Relaxed surfaces of ZnFe4 (R-3m)

Miller indices refer to the conventional cell with roughly a = 4.1 Å, c = 12.5 Å. A slab's termination, or an adsorbate's site, needn't be the most stable one. Unless it was free, the lattice is the bulk crystal's, which may come from another functional.

A (10-14) slab (20 Fe and 5 Zn atoms, net moment 53.3 μB), relaxed in r2SCAN:
25
Lattice="4.0894 0 0 0 6.2895 0 0 0 25.3001" pbc="T T F"
Fe 0 4.731 7.16
Fe 2.045 2.997 7.594
Zn 0 0.961 7.94
Fe 2.045 5.353 8.4
Fe 0 3.256 8.905
Fe 2.045 1.331 9.4
Fe 0 5.592 9.85
Zn 2.045 3.658 10.33
Fe 0 1.662 10.785
Fe 2.045 6.004 11.183
Fe 0 3.942 11.748
Fe 2.045 1.962 12.213
Zn 0 0 12.65
Fe 2.045 4.328 13.087
Fe 0 2.347 13.552
Fe 2.045 0.285 14.117
Fe 0 4.628 14.515
Zn 2.045 2.631 14.97
Fe 0 0.697 15.45
Fe 2.045 4.958 15.9
Fe 0 3.034 16.395
Fe 2.045 0.936 16.9
Zn 0 5.329 17.36
Fe 2.045 3.293 17.706
Fe 0 1.559 18.14

A (11-20) slab (24 Fe and 6 Zn atoms, net moment 63.3 μB), relaxed in r2SCAN:
30
Lattice="4.7786 0 0 1.279 6.1581 0 0 0 24.3635" pbc="T T F"
Zn 0 0 7.036
Fe 4.329 2.495 7.084
Fe 1.728 3.663 7.084
Fe 2.179 1.28 7.17
Fe 3.878 4.879 7.17
Fe 3.434 0.598 9.106
Fe 0.824 1.844 9.104
Fe 5.234 4.315 9.104
Fe 2.624 5.56 9.106
Zn 3.029 3.079 9.172
Zn 0 0 11.145
Fe 2.191 1.248 11.16
Fe 4.378 2.482 11.181
Fe 1.679 3.676 11.181
Fe 3.867 4.91 11.16
Fe 3.429 0.597 13.183
Fe 0.838 1.831 13.203
Zn 3.029 3.079 13.219
Fe 5.219 4.327 13.203
Fe 2.628 5.561 13.183
Zn 0 0 15.191
Fe 2.205 1.235 15.259
Fe 4.374 2.481 15.258
Fe 1.684 3.677 15.258
Fe 3.853 4.923 15.259
Fe 0.85 1.799 17.193
Fe 5.208 4.359 17.193
Fe 3.478 0.584 17.28
Zn 3.029 3.079 17.328
Fe 2.58 5.574 17.28

A (0001) slab (24 Fe and 6 Zn atoms, net moment 63.7 μB), relaxed in r2SCAN:
30
Lattice="4.0894 0 0 0 7.083 0 0 0 26.6038" pbc="T T F"
Zn 0 0.033 7.217
Fe 2.045 1.346 7.915
Fe 0 4.639 8.005
Fe 2.045 6.004 8.646
Fe 0 2.298 8.805
Fe 2.045 3.587 9.406
Fe 0 7.057 9.642
Fe 2.045 1.208 10.333
Fe 0 4.697 10.333
Zn 2.045 5.907 11.199
Zn 0 2.352 11.295
Fe 2.045 3.551 12.086
Fe 0 7.074 12.11
Fe 0 4.715 12.829
Fe 2.045 1.185 12.868
Fe 2.045 5.898 13.736
Fe 0 2.368 13.775
Fe 0 0.009 14.494
Fe 2.045 3.532 14.518
Zn 0 4.731 15.308
Zn 2.045 1.176 15.405
Fe 0 2.386 16.271
Fe 2.045 5.875 16.271
Fe 0 0.026 16.962
Fe 2.045 3.497 17.198
Fe 0 4.785 17.799
Fe 2.045 1.079 17.958
Fe 0 2.445 18.599
Fe 2.045 5.737 18.689
Zn 0 7.05 19.387

A (01-15) slab (24 Fe and 6 Zn atoms, net moment 63.5 μB), relaxed in r2SCAN:
30
Lattice="4.0894 0 0 2.0447 7.2181 0 0 0 24.4072" pbc="T T F"
Fe 2.045 1.387 7.115
Zn 4.089 2.853 7.085
Fe 4.089 5.735 7.133
Fe 2.045 4.355 7.18
Fe 2.045 7.164 7.189
Fe 2.045 2.808 9.08
Fe 2.045 5.715 9.118
Fe 4.089 1.403 9.177
Fe 4.089 4.306 9.171
Zn 4.089 7.168 9.211
Fe 4.089 2.807 11.137
Fe 2.045 1.424 11.222
Zn 2.045 4.257 11.166
Fe 4.089 5.73 11.239
Fe 2.045 7.157 11.175
Zn 4.089 1.403 13.241
Fe 4.089 4.236 13.185
Fe 2.045 5.721 13.233
Fe 4.089 7.148 13.168
Fe 2.045 2.853 13.27
Fe 2.045 1.353 15.236
Fe 2.045 4.257 15.23
Zn 4.089 5.709 15.197
Fe 4.089 2.852 15.327
Fe 2.045 7.163 15.29
Fe 4.089 1.305 17.227
Fe 2.045 5.714 17.218
Zn 2.045 2.806 17.322
Fe 4.089 4.273 17.292
Fe 4.089 7.142 17.274

A (10-11) slab (16 Fe and 4 Zn atoms, net moment 42.3 μB), relaxed in r2SCAN with the first 8 atoms held:
20
Lattice="4.0894 0 0 -2.0447 4.3191 0 0 0 27.0781" pbc="T T F"
Fe 0 3.798 11.163
Fe 0 1.489 11.82
Fe 2.045 3.391 12.506
Zn 2.045 0.968 13.195
Fe 0 2.864 13.883
Fe 0 0.447 14.57
Fe 2.045 2.457 15.226
Fe 2.045 0.04 15.913
Fe 0 1.084 7.161
Fe 2.045 2.868 7.733
Fe 2.045 0.457 8.336
Fe 0 2.434 9.102
Zn 0 0.006 9.795
Fe 2.045 1.878 10.468
Zn 0 1.942 16.602
Fe 2.045 3.819 17.293
Fe 2.045 1.384 17.944
Fe 0 3.446 18.727
Fe 0 0.96 19.263
Zn 2.045 2.691 19.952

A (01-18) slab (64 Fe and 16 Zn atoms, net moment 171.1 μB), relaxed in r2SCAN:
80
Lattice="4.0894 0 0 0 20.635 0 0 0 25.5486" pbc="T T F"
Zn 0 0.08 7.182
Fe 2.045 1.55 7.44
Fe 2.045 11.705 7.544
Fe 0 2.883 7.711
Fe 0 13.188 7.66
Fe 2.045 4.263 8.036
Fe 2.045 14.512 8
Fe 0 5.667 8.239
Fe 0 15.923 8.245
Zn 2.045 17.362 8.416
Zn 2.045 7.109 8.491
Fe 0 8.555 8.741
Fe 0 18.771 8.777
Fe 2.045 20.177 8.943
Fe 2.045 9.816 9.128
Fe 0 11.249 9.258
Fe 0 1.027 9.403
Fe 2.045 2.444 9.628
Fe 2.045 12.691 9.609
Zn 0 3.855 10.022
Zn 0 14.116 9.999
Fe 2.045 15.557 10.233
Fe 2.045 5.286 10.279
Fe 0 6.685 10.44
Fe 0 16.97 10.428
Fe 2.045 18.416 10.744
Fe 2.045 8.086 10.842
Fe 0 9.465 10.998
Fe 0 19.776 10.977
Zn 2.045 0.571 11.297
Zn 2.045 10.894 11.393
Fe 0 2.009 11.688
Fe 0 12.312 11.683
Fe 2.045 3.433 11.931
Fe 2.045 13.721 11.891
Fe 0 15.19 12.243
Fe 0 4.886 12.28
Fe 2.045 16.573 12.413
Fe 2.045 6.251 12.489
Zn 0 7.671 12.786
Zn 0 17.983 12.762
Fe 2.045 9.081 13.136
Fe 2.045 19.403 13.06
Fe 0 0.133 13.268
Fe 0 10.463 13.305
Fe 2.045 1.586 13.618
Fe 2.045 11.932 13.658
Fe 0 3.01 13.861
Fe 0 13.342 13.866
Zn 2.045 14.76 14.155
Zn 2.045 4.448 14.251
Fe 0 5.878 14.572
Fe 0 16.189 14.55
Fe 2.045 17.568 14.706
Fe 2.045 7.238 14.805
Fe 0 8.684 15.12
Fe 0 18.969 15.108
Fe 2.045 10.097 15.316
Fe 2.045 20.368 15.27
Zn 0 1.164 15.527
Zn 0 11.538 15.55
Fe 2.045 2.575 15.921
Fe 2.045 12.963 15.94
Fe 0 3.992 16.145
Fe 0 14.405 16.291
Fe 2.045 15.838 16.42
Fe 2.045 5.477 16.606
Fe 0 6.883 16.771
Fe 0 17.099 16.808
Zn 2.045 8.292 17.133
Zn 2.045 18.545 17.057
Fe 0 9.731 17.304
Fe 0 19.987 17.309
Fe 2.045 0.756 17.513
Fe 2.045 11.142 17.548
Fe 0 2.136 17.837
Fe 0 12.465 17.889
Fe 2.045 13.949 18.005
Fe 2.045 3.469 18.108
Zn 0 4.939 18.367

A (20-25) slab (32 Fe and 8 Zn atoms, net moment 85.1 μB), relaxed in r2SCAN:
40
Lattice="4.0894 0 0 -2.0447 10.1923 0 0 0 24.2983" pbc="T T F"
Zn 2.045 4.054 7.118
Fe 0 10.184 7.125
Fe 0 2.147 7.176
Fe 0 6.105 7.192
Fe 2.045 8.037 7.168
Fe 2.045 1.974 8.539
Fe 2.045 6.127 8.515
Fe 0 8.223 8.506
Fe 0 4.055 8.557
Zn -2.045 10.191 8.576
Fe 0 2.093 9.971
Fe 2.045 4.107 9.994
Zn 0 6.135 9.992
Fe 2.045 8.125 10.019
Fe 0 10.172 10.04
Fe 0 0.043 11.403
Zn 2.045 2.052 11.444
Fe 0 4.061 11.45
Fe 2.045 6.091 11.448
Fe 0 8.205 11.403
Fe 2.045 4.133 12.85
Fe 0 6.163 12.848
Fe 0 2.019 12.895
Zn 2.045 8.172 12.854
Fe 0 10.181 12.895
Fe 0 0.052 14.258
Fe 2.045 2.099 14.279
Zn 0 4.088 14.306
Fe 2.045 6.117 14.304
Fe 0 8.13 14.328
Zn 2.045 0.033 15.723
Fe 0 6.169 15.741
Fe 0 2.001 15.792
Fe 2.045 4.097 15.784
Fe 2.045 8.25 15.759
Fe 2.045 2.186 17.13
Fe 0 4.119 17.106
Fe 0 8.077 17.123
Fe 0 0.039 17.174
Zn 2.045 6.169 17.18

A (11-26) slab (64 Fe and 16 Zn atoms, net moment 171.2 μB), relaxed in r2SCAN:
80
Lattice="6.2895 0 0 0.9718 13.1301 0 0 0 25.7977" pbc="T T F"
Zn 1.011 12.919 7.188
Fe 1.634 4.39 7.518
Fe 5.291 11.023 7.535
Fe 6.157 2.336 7.762
Fe 3.424 8.912 7.801
Fe 3.968 0.282 7.887
Fe 1.434 6.817 7.989
Fe 5.647 4.751 8.233
Fe 2.912 11.334 8.197
Zn 0.933 9.274 8.343
Zn 3.657 2.761 8.425
Fe 1.7 0.651 8.839
Fe 5.31 7.193 8.783
Fe 3.333 5.174 9.105
Fe 6.941 11.631 9.211
Fe 1.356 3.055 9.421
Fe 4.956 9.611 9.422
Fe 5.574 0.967 9.63
Fe 2.958 7.539 9.691
Zn 4.587 12.045 10.006
Zn 0.999 5.459 10.051
Fe 5.324 3.404 10.283
Fe 2.617 9.967 10.256
Fe 0.645 7.903 10.541
Fe 3.317 1.346 10.569
Fe 4.924 5.814 10.783
Fe 2.256 12.371 10.828
Fe 2.967 3.75 11.141
Fe 6.556 10.28 11.178
Zn 0.955 1.648 11.445
Zn 4.603 8.214 11.486
Fe 2.671 6.162 11.781
Fe 6.273 12.73 11.759
Fe 0.679 4.07 12.083
Fe 4.266 10.64 12.051
Fe 2.224 8.559 12.242
Fe 4.904 1.996 12.273
Fe 6.574 6.489 12.555
Fe 3.909 13.049 12.587
Zn 4.618 4.421 12.885
Zn 1.928 10.967 12.912
Fe 2.637 2.339 13.211
Fe 6.261 8.899 13.242
Fe 0.67 0.261 13.525
Fe 4.322 6.829 13.556
Fe 2.28 4.748 13.747
Fe 5.867 11.318 13.715
Fe 0.273 2.658 14.039
Fe 3.875 9.226 14.016
Zn 1.943 7.174 14.311
Zn 4.619 0.61 14.353
Fe 6.279 5.108 14.62
Fe 3.579 11.637 14.656
Fe 4.29 3.016 14.97
Fe 1.622 9.573 15.015
Fe 2.257 0.911 15.229
Fe 5.901 7.485 15.256
Fe 3.929 5.42 15.542
Fe 1.222 11.984 15.515
Zn 5.547 9.929 15.746
Zn 1.959 3.343 15.792
Fe 3.588 7.849 16.107
Fe 6.289 1.29 16.167
Fe 1.59 5.777 16.376
Fe 5.19 12.332 16.377
Fe 5.895 3.756 16.586
Fe 3.213 10.214 16.693
Fe 3.874 1.607 16.959
Fe 1.236 8.195 17.014
Zn 2.889 12.626 17.373
Zn 5.613 6.113 17.455
Fe 3.634 4.054 17.601
Fe 0.899 10.637 17.565
Fe 5.112 8.571 17.808
Fe 1.606 1.976 17.911
Fe 3.122 6.475 17.997
Fe 6.678 13.051 18.036
Fe 1.255 4.364 18.263
Fe 4.912 10.998 18.279
Zn 5.535 2.468 18.61

A (10-17) slab (28 Fe and 7 Zn atoms, net moment 75.1 μB), relaxed in r2SCAN with the first 13 atoms held:
35
Lattice="4.0894 0 0 -2.0447 9.2491 0 0 0 24.893" pbc="T T F"
Fe 2.045 4.052 10.523
Fe 2.045 6.503 10.905
Zn 2.045 9.006 11.183
Fe 0 2.26 11.46
Fe 0 4.71 11.842
Fe 0 7.217 12.114
Fe 2.045 0.418 12.496
Zn 2.045 2.921 12.773
Fe 2.045 5.424 13.051
Fe 2.045 7.874 13.433
Fe 0 1.132 13.704
Fe 0 3.582 14.087
Zn 0 6.085 14.364
Fe 0 4.37 7.193
Fe 0 6.815 7.338
Fe 2.045 0.043 7.781
Zn 2.045 2.682 7.983
Fe 2.045 5.194 8.257
Fe 2.045 7.669 8.588
Fe 0 0.923 8.897
Fe 0 3.342 9.308
Zn 0 5.824 9.623
Fe 0 8.316 9.87
Fe 2.045 1.531 10.24
Fe 0 8.605 14.681
Fe 2.045 1.829 14.991
Fe 2.045 4.341 15.256
Fe 2.045 6.771 15.606
Zn 2.045 9.16 16.096
Fe 0 2.422 16.341
Fe 0 4.946 16.642
Fe 0 7.413 16.843
Fe 2.045 0.905 17.109
Zn 2.045 3.37 17.505
Fe 2.045 5.893 17.709

A (11-23) slab (48 Fe and 12 Zn atoms, net moment 128.9 μB), relaxed in r2SCAN:
60
Lattice="4.7786 0 0 -1.279 13.727 0 0 0 25.1473" pbc="T T F"
Zn 3.382 13.499 7.203
Fe 1.293 1.862 7.552
Fe 3.024 8.759 7.598
Fe 2.471 4.07 7.851
Fe -0.631 11.058 7.877
Fe 3.77 6.328 8.221
Fe 0.943 13.158 8.222
Fe 3.495 1.555 8.517
Fe 0.461 8.366 8.51
Zn 0.013 3.741 8.746
Zn 1.699 10.559 8.771
Fe 1.332 5.817 9.175
Fe 3.073 12.552 9.409
Fe 0.844 0.953 9.671
Fe 2.584 7.86 9.694
Fe 2.161 3.08 9.974
Fe -0.853 9.945 9.989
Fe 3.419 5.221 10.299
Fe 0.438 12.055 10.386
Zn 3.047 0.451 10.784
Zn 0.016 7.297 10.774
Fe 4.368 2.574 11.061
Fe 1.323 9.431 11.105
Fe 0.829 4.695 11.39
Fe 2.598 11.495 11.527
Fe 2.205 6.728 11.889
Fe -0.823 13.585 11.905
Fe 1.656 2.017 12.156
Fe 3.416 8.888 12.177
Zn 3.009 4.111 12.521
Zn 0.02 10.955 12.626
Fe -0.387 6.177 12.97
Fe 1.373 13.048 12.991
Fe 3.852 1.481 13.242
Fe 0.824 8.337 13.259
Fe 0.431 3.57 13.62
Fe 2.2 10.37 13.757
Fe 1.705 5.634 14.042
Fe 3.439 12.492 14.086
Zn 1.261 0.887 14.363
Zn 3.012 7.768 14.373
Fe 2.591 3.01 14.761
Fe -0.39 9.844 14.849
Fe 3.882 5.121 15.158
Fe 0.868 11.985 15.174
Fe 3.464 0.385 15.476
Fe 0.445 7.205 15.454
Fe -0.044 2.514 15.738
Fe 1.697 9.248 15.972
Zn 1.33 4.506 16.376
Zn 3.016 11.324 16.401
Fe 2.568 6.699 16.638
Fe -0.466 13.51 16.63
Fe 2.085 1.907 16.925
Fe -0.741 8.737 16.927
Fe 3.66 4.007 17.27
Fe 0.558 10.995 17.296
Fe 0.005 6.306 17.549
Fe 1.736 13.203 17.596
Zn 4.425 1.566 17.944

A (10-10) slab (36 Fe and 9 Zn atoms, net moment 96.5 μB), relaxed in r2SCAN:
45
Lattice="4.0894 0 0 0 12.4638 0 0 0 23.584" pbc="T T F"
Fe 0 7.632 7.069
Zn 0 0.108 7.159
Fe 0 2.591 7.241
Fe 0 5.205 7.204
Fe 0 10.068 7.196
Zn 2.045 4.077 8.133
Fe 2.045 6.636 8.214
Fe 2.045 9.056 8.201
Fe 2.045 11.459 8.154
Fe 2.045 1.575 8.278
Fe 0 3.328 9.429
Fe 0 10.847 9.446
Fe 0 0.909 9.468
Fe 0 5.806 9.455
Zn 0 8.328 9.48
Fe 2.045 2.516 10.618
Fe 2.045 5.016 10.591
Fe 2.045 7.42 10.613
Fe 2.045 9.926 10.61
Zn 2.045 12.441 10.587
Fe 0 1.628 11.782
Zn 0 4.155 11.792
Fe 0 6.681 11.802
Fe 0 9.183 11.799
Fe 0 11.59 11.785
Fe 2.045 0.89 12.971
Fe 2.045 3.293 12.993
Fe 2.045 5.794 12.966
Zn 2.045 8.332 12.997
Fe 2.045 10.847 12.974
Fe 0 2.504 14.129
Fe 0 7.401 14.116
Fe 0 9.926 14.138
Zn 0 12.445 14.104
Fe 0 4.982 14.155
Fe 2.045 6.734 15.306
Fe 2.045 1.673 15.37
Fe 2.045 9.314 15.43
Fe 2.045 11.717 15.383
Zn 2.045 4.232 15.451
Fe 0 5.718 16.343
Fe 0 3.104 16.38
Zn 0 8.201 16.425
Fe 0 10.705 16.388
Fe 0 0.677 16.515

A (12-35) slab (36 Fe and 9 Zn atoms, net moment 97.1 μB), relaxed in r2SCAN:
45
Lattice="4.7786 0 0 1.7498 10.6771 0 0 0 23.6178" pbc="T T F"
Fe 1.714 2.69 7.137
Fe 0.282 0.687 7.213
Zn 2.98 4.845 7.182
Fe 4.332 6.971 7.182
Fe 5.512 9.163 7.174
Zn 3.06 8.983 8.106
Fe 2.629 0.427 8.232
Fe 5.294 4.64 8.247
Fe 1.756 6.813 8.186
Fe 3.872 2.547 8.297
Fe 3.87 6.389 9.415
Fe 5.199 8.53 9.429
Fe 6.457 10.668 9.431
Zn 1.269 2.115 9.538
Fe 2.605 4.246 9.533
Fe 4.724 3.94 10.617
Zn 1.285 6.08 10.614
Fe 2.62 8.205 10.584
Fe 3.866 10.344 10.608
Fe 3.489 1.767 10.689
Fe 4.695 7.857 11.739
Fe 2.111 3.559 11.806
Fe 3.476 5.706 11.811
Zn 6.058 9.971 11.809
Fe 0.892 1.408 11.879
Fe 2.098 7.498 12.929
Fe 2.967 1.06 13.033
Zn 4.302 3.185 13.004
Fe 5.641 5.325 13.001
Fe 3.47 9.599 13.01
Fe 2.982 5.019 14.084
Zn 4.318 7.15 14.08
Fe 0.388 0.735 14.189
Fe 1.717 2.876 14.202
Fe 5.658 9.274 14.187
Fe 1.714 6.718 15.321
Fe 3.831 2.452 15.432
Fe 5.072 4.626 15.37
Fe 2.958 8.838 15.386
Zn 2.527 0.282 15.512
Fe 0.075 0.102 16.443
Fe 1.255 2.294 16.436
Zn 2.607 4.42 16.436
Fe 5.305 8.578 16.405
Fe 3.873 6.575 16.481

A (1 0 -1 10) slab (36 Fe and 9 Zn atoms, net moment 96.2 μB), relaxed in r2SCAN with the first 15 atoms held:
45
Lattice="4.0894 0 0 0 12.5148 0 0 0 25.8537" pbc="T T F"
Fe 0 3.366 11.729
Fe 0 8.365 11.748
Zn 0 0.848 11.773
Fe 0 5.845 11.798
Fe 0 10.844 11.816
Zn 2.045 4.189 12.948
Fe 2.045 6.707 12.905
Fe 2.045 11.706 12.924
Fe 2.045 1.67 12.992
Fe 2.045 9.186 12.973
Fe 0 0.012 14.149
Fe 0 2.532 14.099
Zn 0 7.529 14.124
Fe 0 10.047 14.081
Fe 0 5.011 14.167
Zn 0 12.409 7.191
Fe 0 9.851 7.255
Fe 2.045 10.873 8.207
Fe 2.045 0.811 8.296
Fe 2.045 8.388 8.334
Zn 2.045 3.301 8.35
Fe 0 1.683 9.348
Zn 0 6.674 9.393
Fe 0 9.146 9.433
Fe 0 4.146 9.499
Fe 0 11.649 9.495
Fe 2.045 5.053 10.509
Fe 2.045 0.029 10.55
Fe 2.045 2.504 10.636
Fe 2.045 7.52 10.642
Zn 2.045 10.04 10.609
Zn 2.045 10.85 15.242
Fe 2.045 0.838 15.267
Fe 2.045 3.291 15.344
Fe 2.045 5.792 15.42
Fe 2.045 8.332 15.365
Fe 0 4.283 16.385
Fe 0 6.719 16.441
Zn 0 1.685 16.486
Fe 0 9.167 16.55
Fe 0 11.707 16.463
Fe 2.045 7.556 17.539
Fe 2.045 10.042 17.593
Fe 2.045 12.47 17.563
Fe 0 10.934 18.609
